Relaxed crystal structures

BiNb2O6 (C2/m), relaxed in r2SCAN:
{"group": "C2/m", "cell": {"a": 10.084, "b": 3.889, "c": 7.254, "beta": 115.85}, "sites": [["Bi", "2a", 0, 0, 0], ["Nb", "4i", 0.179, 0, 0.6185], ["O", "4i", 0.0197, 0, 0.6867], ["O", "4i", 0.2888, 0, 0.4186], ["O", "4i", 0.3439, 0, 0.8797]]}

Cu3Nb2O8 (P-1), relaxed in PBEsol:
{"group": "P-1", "cell": {"a": 5.185, "b": 5.433, "c": 6.003, "alpha": 73.55, "beta": 82.41, "gamma": 66.39}, "sites": [["Cu", "1a", 0, 0, 0], ["Cu", "2i", 0.46, 0.0687, 0.2422], ["Nb", "2i", 0.2203, 0.5394, 0.6521], ["O", "2i", 0.1712, 0.3149, 0.4001], ["O", "2i", 0.2385, 0.2007, 0.8999], ["O", "2i", 0.2637, 0.7488, 0.8315], ["O", "2i", 0.3641, 0.7369, 0.3683]]}
